Relaxed structures from a DFT study of the intrinsic stacking fault on (111) in a random zinc-blende Zn0.75Cd0.25Se alloy

They can include metastable forms and reference structures, such as a clean host or a free molecule. Learned potentials proposed many of the starting structures, and made any amorphous part.

The alloy (18 Cd, 72 Se and 54 Zn atoms), relaxed in r2SCAN:
144
Lattice="12.2648 -7.0811 0 0 14.1622 0 0 -2.3604 20.0431" pbc="T T T"
Cd 8.143 -2.34 0.428
Zn 2.07 1.157 0.409
Cd 6.107 1.176 0.427
Zn 10.305 1.225 0.42
Zn 4.029 4.718 0.369
Zn 8.159 4.66 0.389
Zn 0.092 4.788 0.426
Zn 2.057 8.25 0.431
Zn 6.036 8.259 0.426
Zn 0.052 11.709 0.407
Zn 4.041 11.75 0.434
Cd 10.21 -5.914 0.453
Se 8.148 4.523 2.835
Se 3.928 4.627 2.835
Se 4.124 -2.36 2.917
Se 2.129 1.078 2.867
Se 10.26 1.18 2.899
Se 0.009 4.876 2.886
Se 2.111 8.253 2.905
Se 6.107 8.436 2.886
Se 0.158 11.67 2.864
Se 10.077 -5.808 3.058
Se 8.175 -2.264 3.061
Se 6.11 1.143 3.06
Zn 2.091 -1.233 3.728
Zn 8.195 2.247 3.737
Zn 4.058 2.331 3.731
Cd 10.258 5.818 3.71
Zn 2.045 5.938 3.748
Cd 6.071 5.917 3.666
Zn 0.062 9.359 3.713
Zn 8.102 -4.597 3.804
Zn 6.106 -1.191 3.829
Zn 10.248 -1.13 3.772
Cd 0.055 2.406 3.816
Zn 4.074 9.49 3.774
Se 2.018 -1.214 6.211
Se 10.286 -1.189 6.249
Se 8.179 2.201 6.19
Se 3.925 2.303 6.183
Se 2.057 5.905 6.227
Se 0.151 9.318 6.17
Se 8.175 -4.526 6.254
Se 6.105 -1.188 6.288
Se 10.341 5.934 6.325
Se 6.009 5.988 6.289
Se 4.105 9.482 6.26
Se 0.006 2.365 6.452
Zn 8.208 -0.101 7.033
Zn 4.037 -0.025 6.963
Zn 2.052 10.614 7.035
Zn 6.118 -3.51 7.117
Zn 10.238 -3.5 7.126
Cd 10.295 3.446 7.14
Cd 6.077 3.497 7.131
Zn 2.033 3.591 7.085
Zn 0.042 7.039 7.095
Zn 4.019 7.149 7.089
Zn 0.06 -0.003 7.154
Cd 8.186 7.171 7.152
Se 4.07 0.024 9.395
Se 8.322 -0.099 9.497
Se 2.073 3.727 9.532
Se 1.873 10.561 9.502
Se 12.148 -7.168 9.617
Se 6.268 -3.607 9.581
Se 10.274 -3.569 9.6
Se 0.004 7.086 9.583
Se 4.077 7.173 9.562
Se 10.173 3.504 9.763
Se 6.126 3.717 9.765
Se 8.192 7.105 9.776
Cd 4.055 -2.405 10.381
Zn 8.268 -2.389 10.404
Zn 10.235 1.136 10.429
Cd 6.198 1.155 10.423
Cd 2.005 1.253 10.443
Zn 0.007 4.746 10.381
Zn 4.045 4.87 10.442
Zn 6.125 8.247 10.443
Zn 2.026 8.269 10.385
Zn 10.226 -5.885 10.494
Zn 12.211 4.681 10.484
Zn 8.208 4.775 10.534
Se 8.302 -2.301 12.874
Se 10.105 1.225 12.89
Se 0.025 4.61 12.851
Se 3.913 4.808 12.903
Se 6.112 8.142 12.905
Se 2.141 8.348 12.855
Se 10.249 -5.88 12.976
Se 3.979 -2.281 13.012
Se 6.102 1.004 13.049
Se 8.291 4.792 12.984
Se 0.017 11.806 12.964
Se 2.07 1.205 13.078
Zn 10.261 -3.517 13.721
Zn 10.256 3.531 13.74
Cd 6.082 3.553 13.727
Zn 8.192 7.125 13.742
Cd 6.155 -3.537 13.81
Zn 0.026 0.006 13.756
Zn 8.191 -0.016 13.821
Zn 2.008 3.544 13.834
Cd 0.008 7.083 13.782
Zn 4.058 7.096 13.786
Zn 2.037 10.622 13.768
Zn 4.041 -0.01 13.907
Se 10.249 -3.304 16.181
Se 0.123 0.038 16.204
Se 10.213 3.391 16.199
Se 8.046 7.17 16.2
Se 2.214 10.485 16.222
Se 8.155 0.041 16.295
Se 2.003 3.554 16.317
Se 4.071 7.04 16.268
Se 4.072 -0.048 16.369
Se 5.918 3.455 16.353
Se 0.027 7.101 16.425
Se 6.181 -3.519 16.454
Cd 10.232 -5.787 17.031
Zn 4.103 -2.398 17.134
Zn 8.215 -2.28 17.102
Zn 6.091 1.144 17.127
Zn 2.074 1.204 17.132
Cd 8.104 4.692 17.102
Zn 6.047 8.27 17.114
Cd 0.073 11.729 17.106
Zn 10.212 1.127 17.156
Zn 4.002 4.728 17.167
Zn 0.022 4.76 17.162
Zn 2.096 8.215 17.154
Se 8.328 -2.245 19.543
Se 10.372 -5.81 19.648
Se 3.988 -2.472 19.589
Se 2.036 1.145 19.61
Se 10.235 1.201 19.629
Se 6.087 1.286 19.58
Se 0.041 4.748 19.634
Se 4.036 4.707 19.641
Se 2.062 8.202 19.622
Se 6.007 8.191 19.576
Se 8.028 4.655 19.737
Se 0.102 11.69 19.733

The alloy (18 Cd, 72 Se and 54 Zn atoms), relaxed in r2SCAN:
144
Lattice="12.2648 -7.0811 0 0 14.1622 0 2.0441 1.1802 20.0437" pbc="T T T"
Cd 8.148 -2.331 0.433
Zn 2.071 1.157 0.408
Cd 6.118 1.187 0.428
Zn 10.311 1.223 0.416
Zn 4.034 4.716 0.367
Zn 8.156 4.658 0.386
Zn 0.096 4.785 0.427
Zn 2.061 8.246 0.431
Zn 6.033 8.263 0.427
Zn 0.053 11.715 0.406
Zn 4.046 11.758 0.432
Cd 10.213 8.249 0.458
Se 8.143 4.515 2.833
Se 3.932 4.622 2.834
Se 12.272 -2.207 2.889
Se 2.123 1.072 2.866
Se 10.265 1.176 2.895
Se 12.418 4.591 2.865
Se 2.111 8.244 2.905
Se 6.107 8.441 2.884
Se 4.126 11.802 2.917
Se 8.173 -2.269 3.065
Se 6.105 1.145 3.06
Se 10.084 8.352 3.06
Zn 8.198 2.235 3.731
Zn 4.046 2.326 3.733
Zn 12.331 2.279 3.71
Cd 10.247 5.816 3.712
Cd 6.074 5.924 3.656
Zn 2.092 12.923 3.729
Cd 12.324 -4.671 3.825
Zn 6.107 -1.187 3.832
Zn 10.243 -1.132 3.774
Zn 2.047 5.928 3.75
Zn 4.068 9.489 3.77
Zn 8.108 9.557 3.808
Se 8.184 2.185 6.182
Se 12.421 2.239 6.168
Se 3.903 2.298 6.186
Se 2.062 5.895 6.231
Se 2.022 12.941 6.213
Se 6.108 -1.18 6.291
Se 10.277 -1.185 6.25
Se 10.326 5.945 6.328
Se 6.02 6.009 6.278
Se 4.097 9.477 6.255
Se 8.187 9.623 6.258
Se 12.278 -4.704 6.46
Zn 4.035 -0.027 6.977
Zn 10.242 -3.492 7.131
Zn 8.208 -0.103 7.076
Zn 12.307 -0.047 7.073
Cd 10.291 3.449 7.114
Cd 6.074 3.502 7.05
Zn 2.033 3.596 7.135
Zn 4.02 7.143 7.091
Zn 12.329 7.081 7.126
Zn 2.055 10.609 7.056
Zn 6.119 10.648 7.071
Cd 8.181 7.171 7.216
Se 4.067 0.016 9.41
Se 1.875 10.547 9.531
Se 6.263 10.543 9.522
Se 10.28 -3.554 9.606
Se 8.318 -0.105 9.554
Se 12.264 -0.008 9.551
Se 2.072 3.731 9.596
Se 12.15 6.994 9.578
Se 4.073 7.153 9.565
Se 10.151 3.492 9.735
Se 6.115 3.718 9.674
Se 8.173 7.092 9.849
Zn 8.237 -2.431 10.399
Zn 12.264 -2.312 10.438
Zn 10.268 1.14 10.433
Cd 6.184 1.196 10.416
Zn 12.177 4.684 10.434
Zn 2.012 8.23 10.379
Zn 6.089 8.275 10.447
Cd 4.077 11.74 10.378
Cd 1.993 1.231 10.464
Zn 8.17 4.718 10.531
Zn 4.089 4.852 10.469
Zn 10.244 8.284 10.456
Se 2.056 8.152 12.849
Se 8.171 -2.498 12.868
Se 12.282 -2.341 12.93
Se 10.342 1.223 12.897
Se 4.101 4.755 12.946
Se 12.158 4.791 12.896
Se 5.952 8.339 12.906
Se 10.355 8.342 12.92
Se 6.032 1.247 13.042
Se 8.148 4.564 12.977
Se 4.192 11.888 13.006
Se 2.061 1.193 13.103
Zn 10.243 -3.504 13.723
Zn 12.304 0.009 13.721
Zn 2.073 3.588 13.74
Cd 8.148 7.105 13.696
Zn 4.097 0.015 13.848
Cd 8.203 -0.027 13.822
Zn 10.23 3.535 13.788
Zn 6.077 3.556 13.845
Zn 4.045 7.066 13.808
Zn 12.277 7.082 13.779
Cd 2.029 10.61 13.814
Zn 6.131 10.619 13.809
Se 10.097 -3.452 16.184
Se 12.296 0.235 16.179
Se 2.177 3.613 16.19
Se 12.242 6.937 16.229
Se 4.262 -0.123 16.286
Se 6.115 3.51 16.324
Se 10.195 3.584 16.272
Se 7.969 6.998 16.325
Se 4.05 7.095 16.296
Se 6.131 10.578 16.287
Se 8.227 0.021 16.462
Se 2.066 10.641 16.452
Cd 12.275 -2.244 17.035
Zn 8.105 -2.352 17.123
Cd 2.105 1.141 17.097
Zn 6.16 1.17 17.139
Zn 10.261 1.266 17.091
Zn 8.134 4.688 17.104
Zn 4.13 4.757 17.131
Cd 10.133 8.243 17.118
Zn 12.245 4.666 17.165
Zn 2.071 8.293 17.161
Zn 6.053 8.261 17.157
Zn 4.145 11.751 17.167
Se 10.377 1.301 19.536
Se 6.043 1.082 19.594
Se 4.086 4.686 19.607
Se 12.278 4.742 19.635
Se 8.133 4.83 19.561
Se 6.084 8.244 19.634
Se 2.092 8.284 19.633
Se 4.111 11.741 19.635
Se 8.059 11.736 19.582
Se 12.417 -2.269 19.65
Se 10.071 8.199 19.748
Se 2.146 15.236 19.728

The alloy (18 Cd, 72 Se and 54 Zn atoms), relaxed in r2SCAN:
144
Lattice="12.2648 -7.0811 0 0 14.1622 0 -2.0441 1.1802 20.0427" pbc="T T T"
Cd 8.146 -2.335 0.424
Zn 2.065 1.162 0.407
Cd 6.107 1.179 0.43
Zn 10.314 1.228 0.412
Zn 4.026 4.715 0.372
Zn 8.155 4.652 0.389
Zn 0.101 4.79 0.428
Zn 2.063 8.254 0.433
Zn 6.032 8.259 0.432
Zn 0.052 11.718 0.4
Zn 4.043 11.759 0.432
Cd 10.211 8.241 0.465
Se 8.138 4.515 2.837
Se 3.927 4.62 2.837
Se 4.125 -2.36 2.919
Se 2.119 1.078 2.863
Se 10.266 1.175 2.891
Se 0.015 4.879 2.89
Se 2.113 8.255 2.908
Se 6.11 8.441 2.889
Se 0.16 11.675 2.857
Se 10.08 -5.818 3.068
Se 8.173 -2.265 3.058
Se 6.108 1.144 3.064
Zn 8.204 2.237 3.734
Zn 4.047 2.322 3.734
Cd 10.251 5.803 3.708
Cd 6.065 5.924 3.662
Zn 0.06 9.365 3.707
Zn 2.094 12.931 3.728
Zn 8.11 -4.596 3.806
Zn 6.105 -1.188 3.832
Zn 10.246 -1.135 3.768
Cd 0.051 2.412 3.823
Zn 2.053 5.94 3.752
Zn 4.075 9.488 3.779
Se 10.278 -1.192 6.245
Se 8.194 2.189 6.186
Se 3.901 2.292 6.186
Se 2.068 5.912 6.231
Se 0.137 9.328 6.164
Se 2.02 12.953 6.212
Se 8.183 -4.523 6.257
Se 6.1 -1.181 6.291
Se 10.33 5.918 6.323
Se 5.996 6.012 6.286
Se 4.104 9.477 6.267
Se -0.002 2.376 6.459
Zn 4.036 -0.028 7.001
Cd 6.075 3.499 7.038
Zn 2.05 10.612 7.017
Zn 6.121 -3.507 7.097
Zn 8.206 -0.109 7.05
Zn 0.049 -0.002 7.123
Zn 2.024 3.604 7.096
Zn 0.039 7.038 7.058
Zn 4.015 7.155 7.146
Cd 8.184 7.172 7.149
Zn 10.235 -3.492 7.157
Cd 10.288 3.442 7.183
Se 4.078 0.014 9.442
Se 8.316 -0.114 9.518
Se 2.063 3.745 9.545
Se -0.003 7.073 9.534
Se 1.872 10.552 9.478
Se 6.278 -3.603 9.552
Se 10.273 -3.559 9.641
Se 4.071 7.172 9.639
Se -0.135 14.074 9.576
Se 6.125 3.721 9.66
Se 10.16 3.489 9.811
Se 8.188 7.099 9.774
Zn 10.255 1.099 10.429
Cd 6.213 1.205 10.414
Cd 1.973 1.257 10.398
Zn 0.006 4.772 10.421
Zn 4.078 4.821 10.447
Zn 1.971 8.268 10.388
Cd 4.055 11.719 10.375
Zn -0.042 11.77 10.443
Zn 10.224 -5.895 10.49
Zn 8.246 -2.4 10.451
Zn 8.16 4.762 10.517
Zn 6.15 8.279 10.456
Se 8.191 -2.355 12.941
Se 10.241 1.036 12.89
Se 4.054 4.578 12.907
Se 0.023 4.739 12.907
Se 1.868 8.328 12.86
Se 6.228 8.338 12.922
Se 0.123 11.881 12.898
Se 10.246 -5.89 12.969
Se 6.26 1.241 13.042
Se 1.947 1.263 13.026
Se 8.068 4.794 12.962
Se 4.079 11.668 13.007
Zn 10.262 -3.518 13.701
Cd 4.037 7.092 13.71
Zn 8.196 7.113 13.744
Zn 6.165 -3.522 13.766
Zn 0.001 0.008 13.78
Zn 8.226 -0.015 13.775
Cd 10.24 3.527 13.781
Zn 1.998 3.568 13.826
Zn 6.116 3.574 13.825
Zn -0.019 7.043 13.796
Zn 2.018 10.597 13.811
Cd 4.093 -0.005 13.873
Se 6.022 -3.459 16.221
Se 10.368 -3.483 16.156
Se 8.215 0.22 16.225
Se 8.17 6.955 16.202
Se 0.174 14.028 16.23
Se 2.035 3.508 16.307
Se 6.098 3.6 16.3
Se 3.882 6.997 16.334
Se -0.029 7.085 16.286
Se 2.027 10.568 16.288
Se 10.247 3.558 16.43
Se 4.134 0.021 16.505
Cd 10.302 -5.946 17.088
Cd 8.216 -2.268 17.053
Zn 2.055 1.167 17.129
Zn 6.175 1.273 17.103
Zn 0.048 4.748 17.115
Zn 4.035 4.691 17.125
Zn 8.168 4.682 17.146
Cd 6.058 8.228 17.123
Zn 4.01 11.797 17.123
Zn 10.262 1.214 17.16
Zn 1.962 8.254 17.165
Zn 0.049 11.754 17.158
Se 6.287 1.304 19.547
Se 1.941 1.082 19.586
Se -0.006 4.686 19.595
Se 8.191 4.746 19.623
Se 4.036 4.827 19.576
Se 1.993 8.243 19.641
Se -1.991 8.288 19.632
Se 0.02 11.747 19.626
Se 3.964 11.73 19.584
Se 8.335 -2.275 19.666
Se -1.944 15.238 19.718
Se 5.981 8.192 19.752

The alloy (18 Cd, 72 Se and 54 Zn atoms), relaxed in r2SCAN:
144
Lattice="12.2648 -7.0811 0 0 14.1622 0 2.0441 1.1802 20.0449" pbc="T T T"
Zn 2.072 1.159 0.415
Cd 6.105 1.197 0.44
Zn 10.298 1.208 0.395
Zn 4.036 4.728 0.368
Zn 8.167 4.657 0.392
Zn 0.094 4.798 0.436
Zn 2.066 8.248 0.436
Cd 10.208 8.246 0.422
Zn 6.045 8.273 0.43
Zn 0.049 11.712 0.421
Zn 4.037 11.757 0.406
Cd 8.15 -2.339 0.456
Se 8.153 4.521 2.835
Se 3.932 4.626 2.838
Se 12.276 -2.2 2.894
Se 2.129 1.074 2.87
Se 10.262 1.17 2.88
Se 12.421 4.591 2.875
Se 2.114 8.247 2.907
Se 6.115 8.446 2.883
Se 4.122 11.804 2.898
Se 10.079 8.349 3.034
Se 8.175 -2.266 3.081
Se 6.106 1.152 3.068
Cd 6.077 5.926 3.65
Zn 8.206 2.241 3.728
Zn 4.049 2.331 3.744
Zn 12.324 2.272 3.703
Cd 10.255 5.823 3.721
Zn 2.097 12.926 3.733
Cd 12.315 -4.675 3.803
Zn 6.097 -1.186 3.823
Zn 10.249 -1.129 3.781
Zn 2.051 5.934 3.759
Zn 4.074 9.493 3.763
Zn 8.116 9.558 3.811
Se 8.191 2.191 6.179
Se 12.412 2.23 6.162
Se 3.909 2.299 6.198
Se 2.061 5.901 6.24
Se 4.102 9.478 6.247
Se 2.022 12.946 6.218
Se 6.097 -1.181 6.281
Se 10.283 -1.191 6.257
Se 10.332 5.932 6.336
Se 6.016 6.006 6.272
Se 8.187 9.625 6.261
Se 12.271 -4.71 6.438
Zn 8.202 -0.106 7.041
Zn 4.035 -0.026 6.995
Zn 2.05 10.604 7.026
Zn 10.246 -3.501 7.136
Zn 12.306 -0.046 7.096
Cd 10.297 3.439 7.145
Cd 6.084 3.504 7.062
Zn 2.021 3.592 7.115
Zn 4.026 7.148 7.095
Zn 12.323 7.086 7.132
Zn 6.119 10.654 7.077
Cd 8.182 7.167 7.193
Se 4.08 0.014 9.433
Se 8.31 -0.112 9.507
Se 1.868 10.538 9.491
Se 6.266 10.561 9.53
Se 10.294 -3.575 9.614
Se 12.265 -0.002 9.583
Se 2.052 3.723 9.569
Se 12.145 7.015 9.588
Se 4.09 7.161 9.571
Se 6.143 3.733 9.687
Se 10.18 3.483 9.769
Se 8.179 7.091 9.821
Zn 8.264 -2.421 10.373
Zn 12.261 -2.313 10.447
Zn 10.231 1.115 10.437
Cd 6.211 1.205 10.406
Zn 12.212 4.705 10.42
Zn 4.071 4.837 10.412
Zn 2.028 8.243 10.38
Zn 6.121 8.283 10.438
Cd 4.051 11.722 10.366
Cd 2.001 1.237 10.468
Zn 8.207 4.74 10.534
Zn 10.219 8.269 10.498
Se 8.274 -2.428 12.836
Se 2.145 8.197 12.846
Se 12.264 -2.346 12.937
Se 10.099 1.084 12.896
Se 3.98 4.682 12.865
Se 12.277 4.847 12.874
Se 6.112 8.412 12.893
Se 6.123 1.309 13.032
Se 8.295 4.666 12.977
Se 10.228 8.269 12.975
Se 3.946 11.741 12.995
Se 2.057 1.187 13.107
Zn 10.205 -1.216 13.742
Cd 12.259 2.357 13.746
Zn 2.045 5.905 13.723
Zn 8.179 9.452 13.725
Zn 12.254 -4.696 13.754
Cd 6.14 -1.211 13.797
Zn 4.079 2.415 13.803
Zn 8.191 2.357 13.827
Cd 6.117 5.926 13.786
Zn 10.259 5.912 13.762
Zn 4.063 9.429 13.801
Zn 2.009 12.982 13.822
Se 12.24 -4.71 16.193
Se 10.038 -1.098 16.213
Se 10.247 5.719 16.229
Se 2.22 6.009 16.194
Se 8.007 9.537 16.198
Se 8.176 2.366 16.306
Se 4.232 2.486 16.26
Se 4.088 9.434 16.281
Se 2.029 12.798 16.275
Se 6.055 -1.155 16.424
Se 12.289 2.299 16.386
Se 6.175 5.951 16.423
Cd 12.275 -2.225 17.038
Zn 8.089 -2.335 17.112
Cd 2.119 1.142 17.096
Zn 6.15 1.204 17.123
Zn 10.204 1.207 17.093
Zn 8.183 4.702 17.112
Cd 10.102 8.208 17.092
Zn 2.095 8.279 17.147
Zn 12.267 4.636 17.162
Zn 4.138 4.777 17.157
Zn 6.097 8.301 17.155
Zn 4.074 11.739 17.153
Se 10.343 1.283 19.541
Se 6.042 1.09 19.583
Se 4.081 4.691 19.63
Se 12.285 4.735 19.634
Se 8.14 4.842 19.572
Se 2.101 8.291 19.624
Se 6.098 8.259 19.638
Se 4.088 11.734 19.628
Se 8.066 11.744 19.576
Se 12.42 -2.258 19.656
Se 10.062 8.19 19.726
Se 2.154 15.229 19.731

The alloy (18 Cd, 72 Se and 54 Zn atoms), relaxed in r2SCAN:
144
Lattice="12.2648 -7.0811 0 0 14.1622 0 -2.0441 1.1802 20.0413" pbc="T T T"
Cd 8.139 -2.329 0.413
Zn 2.075 1.159 0.391
Cd 6.087 1.199 0.432
Zn 10.305 1.22 0.424
Zn 4.021 4.722 0.396
Zn 8.164 4.652 0.365
Zn 0.104 4.791 0.435
Zn 2.063 8.247 0.412
Zn 6.032 8.268 0.44
Zn 0.05 11.718 0.425
Zn 4.027 11.762 0.433
Cd 10.213 8.237 0.459
Se 8.147 4.514 2.817
Se 4.118 -2.357 2.915
Se 2.129 1.075 2.853
Se 10.263 1.173 2.898
Se 3.928 4.625 2.854
Se 0.015 4.882 2.893
Se 2.115 8.251 2.893
Se 6.109 8.443 2.892
Se 0.153 11.677 2.877
Se 10.078 -5.817 3.062
Se 8.173 -2.267 3.054
Se 6.102 1.147 3.062
Zn 8.197 2.241 3.729
Zn 4.047 2.324 3.742
Cd 10.242 5.811 3.722
Cd 6.082 5.921 3.655
Zn 0.066 9.357 3.702
Zn 2.092 12.933 3.735
Zn 8.109 -4.597 3.81
Zn 6.105 -1.189 3.822
Zn 10.243 -1.136 3.774
Cd 0.057 2.407 3.803
Zn 2.048 5.944 3.76
Zn 4.07 9.491 3.772
Se 8.186 2.193 6.181
Se 3.913 2.297 6.193
Se 2.065 5.907 6.238
Se 0.154 9.313 6.159
Se 2.024 12.947 6.218
Se 8.183 -4.533 6.261
Se 6.101 -1.183 6.281
Se 10.28 -1.191 6.252
Se 10.327 5.932 6.336
Se 6.021 6.006 6.279
Se 4.106 9.478 6.258
Se 0.007 2.373 6.439
Zn 8.201 -0.105 7.044
Zn 4.04 -0.027 6.992
Zn 2.053 10.604 7.032
Zn 6.122 -3.506 7.093
Zn 10.243 -3.5 7.134
Zn 0.058 0.004 7.123
Cd 10.299 3.438 7.135
Cd 6.081 3.506 7.074
Zn 2.027 3.594 7.101
Zn 0.04 7.035 7.084
Zn 4.03 7.147 7.105
Cd 8.184 7.174 7.203
Se 4.087 0.02 9.429
Se 8.299 -0.107 9.512
Se 1.869 10.532 9.497
Se 6.268 -3.596 9.551
Se 10.284 -3.572 9.612
Se 2.06 3.726 9.551
Se -0.005 7.077 9.568
Se 4.09 7.157 9.584
Se -0.117 14.088 9.577
Se 6.137 3.741 9.7
Se 10.184 3.483 9.758
Se 8.182 7.103 9.833
Zn 8.266 -2.408 10.401
Zn 10.231 1.116 10.422
Cd 1.998 1.242 10.44
Cd 6.205 1.216 10.428
Zn 0.001 4.761 10.412
Zn 4.062 4.835 10.439
Zn 2.02 8.231 10.381
Cd 4.045 11.731 10.366
Zn -0.049 11.782 10.424
Zn 10.239 -5.893 10.494
Zn 8.215 4.743 10.52
Zn 6.116 8.287 10.458
Se 2.122 8.175 12.848
Se 8.292 -2.405 12.871
Se 10.106 1.081 12.878
Se 0.019 4.719 12.892
Se 3.96 4.675 12.896
Se 6.104 8.416 12.915
Se 0.021 11.922 12.879
Se 10.276 -5.894 12.97
Se 8.318 4.662 12.96
Se 3.931 11.768 12.995
Se 2.053 1.197 13.073
Se 6.113 1.332 13.055
Zn 8.218 -4.723 13.678
Zn 10.278 -1.21 13.727
Cd 6.131 5.904 13.75
Cd 6.13 -1.194 13.805
Zn 1.994 -1.143 13.826
Zn 0.023 2.405 13.779
Zn 4.05 2.405 13.847
Zn 8.209 2.356 13.815
Zn 2.016 5.889 13.764
Zn 10.269 5.911 13.761
Cd -0.014 9.433 13.762
Zn 4.02 9.446 13.764
Se 8.163 9.429 16.128
Se 10.402 -1.08 16.194
Se 0.132 2.476 16.238
Se 10.228 5.719 16.229
Se 3.91 9.518 16.229
Se 8.214 2.298 16.286
Se 4.071 2.378 16.321
Se 2.081 5.945 16.253
Se 1.956 13.01 16.29
Se 5.96 -1.103 16.431
Se 6.15 5.708 16.377
Se 0.005 9.441 16.403
Cd 8.23 -2.281 17.064
Zn 2.049 1.182 17.09
Zn 6.128 1.255 17.105
Zn 8.218 4.614 17.147
Zn 4.039 4.708 17.12
Zn 0.074 4.778 17.113
Cd 6.035 8.232 17.113
Cd 10.29 8.212 17.085
Zn 3.945 11.82 17.122
Zn 10.25 1.194 17.151
Zn 2.014 8.25 17.157
Zn 0.001 11.776 17.156
Se 1.949 1.075 19.555
Se 10.261 1.205 19.627
Se 6.263 1.319 19.552
Se 0.001 4.692 19.595
Se 8.212 4.731 19.625
Se 4.023 4.848 19.575
Se 2.009 8.236 19.638
Se 0.002 11.748 19.627
Se 3.944 11.74 19.585
Se 8.339 -2.273 19.681
Se 5.976 8.201 19.744
Se -1.94 15.231 19.718

The alloy (18 Cd, 72 Se and 54 Zn atoms), relaxed in r2SCAN:
144
Lattice="12.2648 -7.0811 0 0 14.1622 0 0 -2.3604 20.0416" pbc="T T T"
Zn 2.072 1.16 0.416
Cd 6.105 1.194 0.397
Zn 10.309 1.21 0.419
Zn 4.024 4.726 0.392
Zn 8.167 4.655 0.397
Zn 0.097 4.803 0.407
Zn 2.058 8.25 0.433
Zn 6.035 8.28 0.404
Zn 0.051 11.702 0.406
Zn 4.032 11.755 0.441
Cd 10.203 -5.91 0.452
Cd 8.152 -2.336 0.456
Se 8.152 4.518 2.84
Se 4.118 -2.36 2.92
Se 2.132 1.076 2.872
Se 10.264 1.171 2.894
Se 3.933 4.625 2.852
Se 0.012 4.883 2.873
Se 2.11 8.25 2.905
Se 6.108 8.448 2.869
Se 0.156 11.669 2.866
Se 6.11 1.147 3.04
Se 10.078 -5.814 3.058
Se 8.176 -2.27 3.081
Cd 6.081 5.933 3.65
Zn 2.088 -1.235 3.737
Zn 8.199 2.236 3.73
Zn 4.06 2.324 3.74
Cd 10.257 5.815 3.723
Zn 0.061 9.358 3.711
Zn 8.106 -4.607 3.813
Zn 6.101 -1.182 3.818
Zn 10.252 -1.135 3.777
Cd 0.054 2.414 3.8
Zn 2.046 5.936 3.753
Zn 4.073 9.487 3.77
Se 2.018 -1.216 6.221
Se 8.189 2.193 6.182
Se 3.917 2.298 6.193
Se 2.063 5.906 6.232
Se 0.147 9.317 6.168
Se 8.182 -4.539 6.263
Se 6.099 -1.179 6.276
Se 10.283 -1.189 6.252
Se 10.328 5.929 6.339
Se 6.022 6.01 6.275
Se 4.102 9.478 6.255
Se 0.006 2.371 6.437
Zn 8.201 -0.106 7.04
Zn 4.036 -0.028 6.987
Zn 2.051 10.605 7.036
Zn 6.119 -3.505 7.081
Zn 10.243 -3.5 7.128
Zn 0.053 0.004 7.134
Cd 6.084 3.509 7.07
Zn 2.026 3.595 7.095
Zn 0.043 7.036 7.086
Zn 4.029 7.146 7.099
Cd 10.295 3.44 7.158
Cd 8.185 7.169 7.209
Se 4.079 0.007 9.424
Se 6.27 -3.597 9.535
Se 8.299 -0.111 9.506
Se 2.057 3.73 9.545
Se 1.872 10.531 9.504
Se 12.137 -7.155 9.591
Se 10.286 -3.568 9.605
Se 0.003 7.078 9.57
Se 4.096 7.155 9.577
Se 6.139 3.733 9.698
Se 10.186 3.48 9.784
Se 8.187 7.091 9.839
Cd 4.054 -2.441 10.374
Zn 8.265 -2.414 10.39
Zn 12.263 -2.317 10.418
Zn 10.232 1.102 10.422
Cd 1.996 1.246 10.423
Cd 6.197 1.204 10.414
Zn 12.223 4.701 10.444
Zn 4.064 4.832 10.426
Zn 2.032 8.23 10.384
Zn 6.125 8.288 10.439
Zn 10.227 -5.876 10.503
Zn 8.207 4.733 10.546
Se 8.279 -2.409 12.857
Se 10.103 1.049 12.877
Se 0.008 4.73 12.9
Se 3.956 4.674 12.882
Se 2.144 8.172 12.852
Se 6.114 8.428 12.893
Se 0.033 11.929 12.903
Se 10.25 -5.849 12.981
Se 3.952 -2.41 13.003
Se 6.092 1.309 13.041
Se 8.296 4.652 12.991
Se 2.052 1.212 13.055
Zn 8.181 -4.694 13.735
Cd 12.25 2.333 13.725
Cd 6.105 5.929 13.742
Zn 10.261 5.949 13.713
Cd 6.142 -1.202 13.837
Zn 10.247 -1.24 13.758
Zn 2.035 -1.122 13.809
Zn 8.196 2.313 13.791
Zn 0.03 2.416 13.778
Zn 4.049 2.411 13.839
Zn 2.017 5.883 13.763
Zn 4.046 9.431 13.786
Se 7.995 -4.627 16.21
Se 10.243 -1.248 16.241
Se 0.169 2.477 16.236
Se 10.221 5.901 16.158
Se 2.18 -1.074 16.262
Se 8.205 2.161 16.251
Se 4.128 2.422 16.31
Se 2.045 5.904 16.251
Se 4 9.46 16.261
Se 12.259 2.17 16.359
Se 5.967 5.996 16.371
Se 6.119 -1.184 16.47
Cd 10.22 -5.783 17.031
Zn 4.074 -2.389 17.123
Zn 8.2 -2.333 17.097
Zn 2.115 1.238 17.127
Zn 6.112 1.19 17.122
Cd 8.107 4.654 17.109
Zn 0.038 4.769 17.116
Zn 2.064 8.198 17.141
Zn 6.02 8.333 17.109
Cd 0.072 11.767 17.13
Zn 10.222 1.054 17.15
Zn 4.02 4.739 17.165
Se 8.327 -2.255 19.542
Se 10.373 -5.805 19.65
Se 3.983 -2.473 19.583
Se 2.044 1.148 19.608
Se 10.236 1.18 19.627
Se 6.082 1.32 19.579
Se 4.037 4.706 19.644
Se 0.05 4.763 19.599
Se 2.06 8.194 19.617
Se 6.009 8.23 19.574
Se 8.025 4.649 19.743
Se 0.101 11.692 19.757
